Relaxed surfaces of Cd3Te2Br2 (P-4m2)

Miller indices refer to the conventional cell with roughly a = 4.5 Å, c = 12.1 Å. A slab's termination, or an adsorbate's site, needn't be the most stable one. Unless it was free, the lattice is the bulk crystal's, which may come from another functional.

A (001) slab (2 Br, 3 Cd and 2 Te atoms), relaxed in r2SCAN+rVV10:
7
Lattice="4.5442 0 0 0 4.5442 0 0 0 23.7347" pbc="T T F"
Br 0 2.272 7.164
Cd 2.272 2.272 8.581
Te 2.272 0 10.213
Cd 0 0 11.867
Te 0 2.272 13.522
Cd 2.272 2.272 15.154
Br 2.272 0 16.571
